Hexagonal BeLa2Bi2Se from first principles

BeLa2Bi2Se was derived from BeLa2P2Se (P-6m2; itself a randomly generated crystal) by replacing P by Bi.

How was it computed?
PBEsol: plane-wave DFT (VASP), gave the structure
B3LYP+D3(BJ): hybrid DFT (our DFT code), at the PBEsol geometry
PET-OMat-S: machine-learned potential, relaxed for itself
r2SCAN: meta-GGA DFT (our DFT code), relaxed for itself

Computing times, on virtual CPUs of a shared Intel Xeon (Granite Rapids) server
Method | k-points | One run
PBEsol (VASP) | 6×6×2 | not given
r2SCAN (our DFT code) | 6×6×2 | 31 s on 1 CPU
B3LYP+D3(BJ) (our DFT code) | 4×4×1 | 1.9 min on 1 CPU
PET-OMat-S | n/a | under 1 s on 1 CPU
One run is the wall time to compute the 6-atom cell from scratch, at fixed geometry with those k-points, plus any analysis of its bands, orbitals and charges, which differs between methods.

A machine-learned potential finds that this structure, once disturbed, distorts and gains at least 203 meV per atom. The B3LYP+D3(BJ) k-mesh misses a band edge, which was reached by a step of 0.23 eV along the PBEsol bands. Spin-orbit coupling is left out of the properties listed below, though the crystal holds Bi.

Where are the atoms?
The crystal is hexagonal, P-6m2 (No. 187), with a = 4.541 Å, c = 11.935 Å. Its sites are Be 1f (2/3, 1/3, 1/2); Bi 2i (2/3, 1/3, 0.3065); Se 1a (0, 0, 0); La 2h (1/3, 2/3, 0.1596).

What is known of its stability?
At 0 K, PBEsol in our DFT code finds it unstable, with imaginary vibration at the zone centre (down to 62i cm⁻¹).

What does the calculation predict?
Property | Method and value
Band gap (eV) | PBEsol gives 0.00, B3LYP+D3(BJ) gives 0.76, r2SCAN gives 0.46
Formation energy (eV/atom) | PBEsol gives −0.436, PET-OMat-S gives −0.485, r2SCAN gives −0.698
Volume per atom (Å³) | PBEsol gives 35.53, PET-OMat-S gives 37.54, r2SCAN gives 37.43
Harmonic-mean electron mass (m_e) | r2SCAN gives 0.567
Harmonic-mean hole mass (m_e) | r2SCAN gives 0.44
Highest TO phonon at Γ (cm⁻¹) | PET-OMat-S gives 684

It has no band gap in PBEsol. PBE in the program GPAW has no result, as it didn't converge within the allowed steps.